Relaxed surfaces of Ni27Cu5B2Ge31 (Pm)

Miller indices refer to the conventional cell with roughly a = 10.6 Å, b = 6.9 Å, c = 11.6 Å, beta = 90.0°. A slab's termination, or an adsorbate's site, needn't be the most stable one. Unless it was free, the lattice is the bulk crystal's, which may come from another functional.

A (011) slab (4 B, 10 Cu, 62 Ge and 54 Ni atoms), relaxed in r2SCAN with the first 49 atoms held:
130
Lattice="10.412 0 0 -0.0128 13.717 0 0 0 25.4131" pbc="T T F"
Ni 7.944 12.01 10.899
Ni 0.007 1.907 11.005
Ni 5.248 1.888 11.049
Cu 2.553 5.282 10.978
Cu 7.776 5.367 11.03
Ni 5.244 8.776 11.035
B 9.497 10.54 10.95
Cu 2.524 12.155 10.987
Ni 0.006 8.736 11.126
Ni 7.838 2.378 11.342
Ni 5.184 5.825 11.307
Ni 10.369 5.841 11.317
Ni 2.61 9.292 11.313
Ni 10.369 12.603 11.259
Ni 5.14 12.699 11.317
Ni 2.612 2.435 11.352
Ni 7.88 9.336 11.392
Ge 1.517 0.447 12.206
Ge 6.828 0.358 12.152
Ge 0.955 3.833 12.232
Ge 6.215 3.826 12.196
Ge 1.602 7.298 12.202
Ge 6.769 7.333 12.223
Ge 6.215 10.746 12.152
Ge 0.977 10.684 12.259
Ge 4.167 2.058 13.184
Ge 9.378 2.065 13.188
Ge 3.59 5.527 13.198
Ge 8.825 5.508 13.247
Ge 4.141 8.885 13.165
Ge 9.364 9.014 13.244
Ge 8.8 12.327 13.155
Ge 3.57 12.409 13.195
Ni 5.248 0.085 14.018
Ni 0.006 7.008 13.973
Ni 0.007 0.055 14.056
Ni 2.577 3.519 14.071
Ni 7.761 3.533 14.079
Ni 5.244 6.946 14.051
Ni 2.582 10.395 14.082
Ni 7.702 10.413 14.092
Ni 7.838 0.571 14.318
Ni 2.612 0.607 14.364
Ni 10.366 4.027 14.38
Cu 5.198 4.092 14.419
Ni 2.61 7.43 14.38
Ni 7.88 7.521 14.383
Cu 5.147 10.885 14.379
Ni 10.367 10.937 14.41
Ge 3.37 2.168 7.133
Ge 4.198 5.45 7.129
Ge 3.372 9.016 7.143
Ge 8.679 2.113 7.218
Ge 9.451 5.546 7.195
Ge 8.652 8.97 7.228
Ge 4.196 12.298 7.159
Ge 9.437 12.413 7.168
Ni 2.664 0.089 8.128
Ni 7.786 0.109 8.145
Ni 5.141 3.478 8.077
Ni 10.367 3.517 8.111
Ni 2.663 6.938 8.129
Ni 5.141 10.339 8.091
Cu 5.143 0.738 8.16
Ni 7.797 6.938 8.157
Cu 5.16 7.621 8.157
Ni 10.324 10.326 8.191
Ni 10.321 0.76 8.273
Ni 7.868 4.146 8.313
Ni 10.305 7.595 8.289
Ni 7.878 11.058 8.349
Ni 2.642 4.145 8.378
Ni 2.632 10.983 8.38
Ge 6.137 5.528 9.019
Ge 0.935 5.579 9.031
Ge 0.945 12.439 8.987
Ge 1.587 2.125 9.104
Ge 6.798 2.162 9.121
Ge 1.569 8.954 9.114
Ge 6.825 9.047 9.137
Ge 6.145 12.387 9.088
B 9.426 11.437 9.558
Ge 8.852 0.429 10.17
Ge 3.634 0.488 10.202
Ge 4.209 3.814 10.164
Ge 9.375 3.856 10.173
Ge 3.661 7.328 10.184
Ge 8.865 7.375 10.162
Ge 4.185 10.692 10.165
Ge 1.59 5.48 15.129
Ge 6.266 2.014 15.179
Ge 1 2.052 15.159
Ge 6.836 5.567 15.199
Ge 1.005 8.923 15.156
Ge 6.221 8.874 15.199
Ge 1.566 12.363 15.215
Ge 6.759 12.4 15.246
B 9.218 7.248 15.841
Ge 9.377 0.347 16.25
Ge 4.221 0.364 16.27
Ge 8.807 3.875 16.293
Ge 4.24 7.246 16.256
Ge 8.759 10.682 16.299
Ge 3.55 3.868 16.438
Ge 3.535 10.703 16.396
Ni 10.291 5.628 16.704
Ni 7.924 8.525 16.89
Ni 5.321 5.262 16.994
Ni 0.029 12.081 17.015
Ni 5.273 12.079 17.091
Cu 2.51 1.778 17.16
Cu 7.791 1.826 17.23
Ni 0.009 2.377 17.229
Ni 5.307 2.479 17.227
Ni 2.512 5.964 17.212
Ni 7.887 6.027 17.22
Cu 2.509 8.617 17.172
Ni 10.375 9.201 17.192
Ni 5.252 9.317 17.222
Ni 2.529 12.745 17.281
Ni 7.756 12.715 17.319
B 9.476 7.336 17.532
Ge 1.358 4.099 18.034
Ge 6.151 7.33 18.15
Ge 0.766 0.33 18.22
Ge 6.017 0.397 18.212
Ge 6.908 4.015 18.192
Ge 1.534 10.698 18.207
Ge 6.903 10.65 18.175
Ge 0.922 7.214 18.408

A (011) slab (4 B, 10 Cu, 62 Ge and 54 Ni atoms), relaxed in r2SCAN with the first 65 atoms held:
130
Lattice="10.412 0 0 -0.0128 13.717 0 0 0 25.4131" pbc="T T F"
Ge 3.37 2.168 5.883
Ge 4.198 5.45 5.879
Ge 9.451 5.546 5.945
Ge 3.372 9.016 5.893
Ge 4.196 12.298 5.909
Ge 9.437 12.413 5.918
Ge 8.679 2.113 5.968
Ge 8.652 8.97 5.978
Ni 5.141 3.478 6.827
Ni 5.141 10.339 6.841
Ni 2.664 0.089 6.878
Ni 7.786 0.109 6.895
Cu 5.143 0.738 6.91
Ni 10.367 3.517 6.861
Ni 2.663 6.938 6.879
Ni 7.797 6.938 6.907
Cu 5.16 7.621 6.907
Ni 10.324 10.326 6.941
Ni 10.321 0.76 7.023
Ni 10.305 7.595 7.039
Ni 2.642 4.145 7.128
Ni 7.868 4.146 7.063
Ni 2.632 10.983 7.13
Ni 7.878 11.058 7.099
Ge 0.945 12.439 7.737
Ge 6.137 5.528 7.769
Ge 0.935 5.579 7.781
Ge 6.145 12.387 7.838
Ge 1.587 2.125 7.854
Ge 6.798 2.162 7.871
Ge 1.569 8.954 7.864
Ge 6.825 9.047 7.887
B 9.426 11.437 8.308
Ge 8.852 0.429 8.92
Ge 4.209 3.814 8.914
Ge 9.375 3.856 8.923
Ge 3.661 7.328 8.934
Ge 8.865 7.375 8.912
Ge 4.185 10.692 8.915
Ge 3.634 0.488 8.952
Ni 7.944 12.01 9.649
Cu 2.553 5.282 9.728
B 9.497 10.54 9.7
Cu 2.524 12.155 9.737
Ni 0.007 1.907 9.755
Ni 5.248 1.888 9.799
Cu 7.776 5.367 9.78
Ni 5.244 8.776 9.785
Ni 0.006 8.736 9.876
Ni 10.369 12.603 10.009
Ni 2.612 2.435 10.102
Ni 7.838 2.378 10.092
Ni 5.184 5.825 10.057
Ni 10.369 5.841 10.067
Ni 2.61 9.292 10.063
Ni 7.88 9.336 10.142
Ni 5.14 12.699 10.067
Ge 6.828 0.358 10.902
Ge 6.215 3.826 10.946
Ge 6.215 10.746 10.902
Ge 1.517 0.447 10.956
Ge 0.955 3.833 10.982
Ge 1.602 7.298 10.952
Ge 6.769 7.333 10.973
Ge 0.977 10.684 11.009
Ge 4.178 2.137 11.931
Ge 9.408 2.171 11.929
Ge 3.619 5.604 11.923
Ge 4.159 9.008 11.911
Ge 8.826 12.399 11.894
Ge 3.59 12.486 11.935
Ge 8.861 5.583 11.966
Ge 9.407 9.009 12.034
Ni 0.004 0.164 12.797
Ni 5.244 0.168 12.782
Ni 2.599 3.623 12.827
Ni 7.779 3.618 12.793
Ni 5.217 7.042 12.776
Ni 2.595 10.494 12.825
Ni 7.755 10.487 12.817
Ni 7.885 0.668 12.998
Ni 10.374 7.023 13.001
Ni 2.647 0.692 13.065
Ni 7.875 7.543 13.115
Ni 2.646 7.562 13.069
Cu 5.1 4.094 13.224
Ni 10.37 4.137 13.152
Cu 5.125 10.996 13.161
Ni 10.353 10.979 13.161
Ge 1.031 2.143 13.9
Ge 6.313 2.079 13.925
Ge 1.662 5.571 13.909
Ge 6.789 5.601 13.915
Ge 1.057 9.016 13.946
Ge 6.247 8.96 13.922
Ge 1.553 12.449 13.94
Ge 6.797 12.488 13.967
B 9.154 7.299 14.646
Ge 4.219 0.446 15.013
Ge 9.371 0.433 14.982
Ge 8.812 3.966 15.034
Ge 4.214 7.329 14.983
Ge 8.764 10.745 15.044
Ge 3.527 10.784 15.156
Ge 3.534 3.942 15.255
Ni 10.292 5.741 15.42
Ni 5.313 5.348 15.749
Ni 7.904 8.601 15.67
Ni 0.025 12.164 15.752
Ni 5.285 12.16 15.803
Cu 2.506 1.844 15.916
Ni 7.863 6.109 15.943
Ni 5.258 9.396 15.942
Cu 7.808 1.913 15.998
Ni 0.011 2.455 15.959
Ni 5.323 2.555 15.959
Ni 2.535 6.029 16.029
Cu 2.528 8.696 15.998
Ni 10.374 9.278 15.961
Ni 2.523 12.825 16.01
Ni 7.768 12.784 16.056
B 9.463 7.418 16.327
Ge 1.308 4.189 16.811
Ge 6.029 0.469 16.937
Ge 6.913 4.099 16.927
Ge 6.112 7.402 16.889
Ge 6.899 10.73 16.911
Ge 0.756 0.408 16.957
Ge 1.522 10.788 16.962
Ge 0.911 7.276 17.183

A (011) slab with H2O added as an adsorbate (4 B, 10 Cu, 62 Ge, 2 H, 54 Ni and 1 O atoms), relaxed in r2SCAN with the first 65 atoms held:
133
Lattice="10.412 0 0 -0.0128 13.717 0 0 0 25.4131" pbc="T T F"
Ge 3.37 2.168 5.883
Ge 4.198 5.45 5.879
Ge 9.451 5.546 5.945
Ge 3.372 9.016 5.893
Ge 4.196 12.298 5.909
Ge 9.437 12.413 5.918
Ge 8.679 2.113 5.968
Ge 8.652 8.97 5.978
Ni 5.141 3.478 6.827
Ni 5.141 10.339 6.841
Ni 2.664 0.089 6.878
Ni 7.786 0.109 6.895
Cu 5.143 0.738 6.91
Ni 10.367 3.517 6.861
Ni 2.663 6.938 6.879
Ni 7.797 6.938 6.907
Cu 5.16 7.621 6.907
Ni 10.324 10.326 6.941
Ni 10.321 0.76 7.023
Ni 10.305 7.595 7.039
Ni 2.642 4.145 7.128
Ni 7.868 4.146 7.063
Ni 2.632 10.983 7.13
Ni 7.878 11.058 7.099
Ge 0.945 12.439 7.737
Ge 6.137 5.528 7.769
Ge 0.935 5.579 7.781
Ge 6.145 12.387 7.838
Ge 1.587 2.125 7.854
Ge 6.798 2.162 7.871
Ge 1.569 8.954 7.864
Ge 6.825 9.047 7.887
B 9.426 11.437 8.308
Ge 8.852 0.429 8.92
Ge 4.209 3.814 8.914
Ge 9.375 3.856 8.923
Ge 3.661 7.328 8.934
Ge 8.865 7.375 8.912
Ge 4.185 10.692 8.915
Ge 3.634 0.488 8.952
Ni 7.944 12.01 9.649
Cu 2.553 5.282 9.728
B 9.497 10.54 9.7
Cu 2.524 12.155 9.737
Ni 0.007 1.907 9.755
Ni 5.248 1.888 9.799
Cu 7.776 5.367 9.78
Ni 5.244 8.776 9.785
Ni 0.006 8.736 9.876
Ni 10.369 12.603 10.009
Ni 2.612 2.435 10.102
Ni 7.838 2.378 10.092
Ni 5.184 5.825 10.057
Ni 10.369 5.841 10.067
Ni 2.61 9.292 10.063
Ni 7.88 9.336 10.142
Ni 5.14 12.699 10.067
Ge 6.828 0.358 10.902
Ge 6.215 3.826 10.946
Ge 6.215 10.746 10.902
Ge 1.517 0.447 10.956
Ge 0.955 3.833 10.982
Ge 1.602 7.298 10.952
Ge 6.769 7.333 10.973
Ge 0.977 10.684 11.009
Ge 4.186 2.137 11.927
Ge 9.41 2.167 11.927
Ge 3.627 5.598 11.919
Ge 4.151 9.023 11.914
Ge 8.84 12.397 11.893
Ge 3.585 12.496 11.939
Ge 8.864 5.587 11.969
Ge 9.408 9.012 12.037
Ni 0.02 0.156 12.805
Ni 5.238 0.166 12.799
Ni 2.597 3.62 12.817
Ni 7.775 3.617 12.788
Ni 5.215 7.056 12.763
Ni 2.595 10.525 12.842
Ni 7.759 10.493 12.807
Ni 7.884 0.667 12.989
Ni 10.373 7.029 13.012
Ni 2.651 0.703 13.052
Ni 2.654 7.545 13.064
Ni 7.875 7.539 13.126
Cu 5.095 4.08 13.227
Ni 10.362 4.128 13.155
Cu 5.115 10.998 13.175
Ni 10.375 10.992 13.181
Ge 1.03 2.143 13.884
Ge 6.309 2.071 13.927
Ge 1.658 5.561 13.902
Ge 6.772 5.602 13.903
Ge 1.083 9.021 13.917
Ge 6.246 8.965 13.916
Ge 6.81 12.484 13.949
Ge 1.582 12.474 14.02
B 9.179 7.34 14.662
Ge 9.345 0.433 14.944
Ge 4.179 0.416 15.026
Ge 8.786 3.966 15.024
Ge 4.216 7.322 14.976
Ge 8.745 10.734 15.039
Ge 3.5 10.77 15.193
Ge 3.526 3.929 15.253
Ni 10.284 5.722 15.411
Ni 5.303 5.337 15.746
Ni 7.874 8.59 15.675
Ni 5.303 12.129 15.749
Ni -0.001 12.161 15.769
Cu 2.461 1.838 15.9
Ni 10.396 2.467 15.929
Ni 7.852 6.099 15.931
Ni 10.309 9.176 15.875
Ni 5.257 9.392 15.938
Cu 7.809 1.914 16.011
Ni 5.319 2.546 15.957
Ni 2.533 6.023 16.018
Cu 2.508 8.658 15.99
Ni 7.786 12.767 16.05
Ni 2.49 12.791 16.164
B 9.435 7.364 16.354
Ge 1.301 4.18 16.798
Ge 6.06 0.45 16.907
Ge 6.899 4.095 16.933
Ge 6.098 7.389 16.891
Ge 1.392 10.655 16.945
Ge 6.893 10.724 16.92
Ge 0.624 0.425 16.961
Ge 0.898 7.239 17.199
O 3.179 12.964 18.211
H 4.02 13.46 18.174
H 3.421 12.081 18.522

A (011) slab with H2O added as an adsorbate (4 B, 10 Cu, 62 Ge, 2 H, 54 Ni and 1 O atoms), relaxed in r2SCAN with the first 65 atoms held:
133
Lattice="10.412 0 0 -0.0128 13.717 0 0 0 25.4131" pbc="T T F"
Ge 3.37 2.168 5.883
Ge 4.198 5.45 5.879
Ge 9.451 5.546 5.945
Ge 3.372 9.016 5.893
Ge 4.196 12.298 5.909
Ge 9.437 12.413 5.918
Ge 8.679 2.113 5.968
Ge 8.652 8.97 5.978
Ni 5.141 3.478 6.827
Ni 5.141 10.339 6.841
Ni 2.664 0.089 6.878
Ni 7.786 0.109 6.895
Cu 5.143 0.738 6.91
Ni 10.367 3.517 6.861
Ni 2.663 6.938 6.879
Ni 7.797 6.938 6.907
Cu 5.16 7.621 6.907
Ni 10.324 10.326 6.941
Ni 10.321 0.76 7.023
Ni 10.305 7.595 7.039
Ni 2.642 4.145 7.128
Ni 7.868 4.146 7.063
Ni 2.632 10.983 7.13
Ni 7.878 11.058 7.099
Ge 0.945 12.439 7.737
Ge 6.137 5.528 7.769
Ge 0.935 5.579 7.781
Ge 6.145 12.387 7.838
Ge 1.587 2.125 7.854
Ge 6.798 2.162 7.871
Ge 1.569 8.954 7.864
Ge 6.825 9.047 7.887
B 9.426 11.437 8.308
Ge 8.852 0.429 8.92
Ge 4.209 3.814 8.914
Ge 9.375 3.856 8.923
Ge 3.661 7.328 8.934
Ge 8.865 7.375 8.912
Ge 4.185 10.692 8.915
Ge 3.634 0.488 8.952
Ni 7.944 12.01 9.649
Cu 2.553 5.282 9.728
B 9.497 10.54 9.7
Cu 2.524 12.155 9.737
Ni 0.007 1.907 9.755
Ni 5.248 1.888 9.799
Cu 7.776 5.367 9.78
Ni 5.244 8.776 9.785
Ni 0.006 8.736 9.876
Ni 10.369 12.603 10.009
Ni 2.612 2.435 10.102
Ni 7.838 2.378 10.092
Ni 5.184 5.825 10.057
Ni 10.369 5.841 10.067
Ni 2.61 9.292 10.063
Ni 7.88 9.336 10.142
Ni 5.14 12.699 10.067
Ge 6.828 0.358 10.902
Ge 6.215 3.826 10.946
Ge 6.215 10.746 10.902
Ge 1.517 0.447 10.956
Ge 0.955 3.833 10.982
Ge 1.602 7.298 10.952
Ge 6.769 7.333 10.973
Ge 0.977 10.684 11.009
Ge 4.18 2.145 11.93
Ge 9.427 2.175 11.939
Ge 3.625 5.609 11.918
Ge 4.159 9.014 11.908
Ge 8.834 12.412 11.896
Ge 3.601 12.488 11.929
Ge 8.876 5.576 11.969
Ge 9.399 9.017 12.033
Ni 0.014 0.174 12.809
Ni 5.236 0.183 12.806
Ni 2.596 3.635 12.817
Ni 7.788 3.617 12.789
Ni 5.218 7.05 12.773
Ni 2.596 10.505 12.821
Ni 7.751 10.502 12.813
Ni 2.653 0.686 13.041
Ni 7.887 0.678 12.994
Ni 10.373 7.036 12.995
Ni 7.873 7.541 13.117
Ni 2.65 7.566 13.068
Cu 5.095 4.093 13.229
Ni 10.38 4.117 13.173
Cu 5.12 11 13.171
Ni 10.353 10.984 13.164
Ge 6.315 2.086 13.92
Ge 1.661 5.577 13.894
Ge 6.785 5.597 13.906
Ge 1.06 9.024 13.931
Ge 6.247 8.965 13.914
Ge 1.561 12.456 13.94
Ge 1.119 2.15 13.982
Ge 6.793 12.499 13.958
B 9.167 7.338 14.641
Ge 9.368 0.449 14.963
Ge 4.15 0.494 15.039
Ge 8.813 3.978 15.038
Ge 4.214 7.334 14.98
Ge 8.745 10.756 15.039
Ge 3.508 3.936 15.24
Ge 3.515 10.794 15.158
Ni 10.291 5.767 15.398
Ni 5.298 5.348 15.738
Ni 7.895 8.614 15.665
Ni 0.012 12.166 15.732
Ni 5.268 12.187 15.778
Ni 5.332 2.59 15.939
Ni 7.864 6.128 15.923
Ni 10.359 9.279 15.935
Ni 5.253 9.409 15.932
Cu 7.813 1.932 15.998
Ni 0.001 2.453 15.973
Ni 2.527 6.042 16.015
Cu 2.519 8.699 15.985
Ni 2.498 12.823 16.028
Ni 7.765 12.803 16.047
Cu 2.51 1.897 16.216
B 9.454 7.428 16.328
Ge 1.244 4.242 16.805
Ge 6.034 0.487 16.91
Ge 6.913 4.126 16.927
Ge 6.11 7.408 16.879
Ge 6.874 10.762 16.904
Ge 0.681 0.384 16.974
Ge 1.499 10.783 16.952
Ge 0.904 7.284 17.185
H 4.06 1.554 18.354
O 3.2 2.005 18.401
H 3.416 2.917 18.634
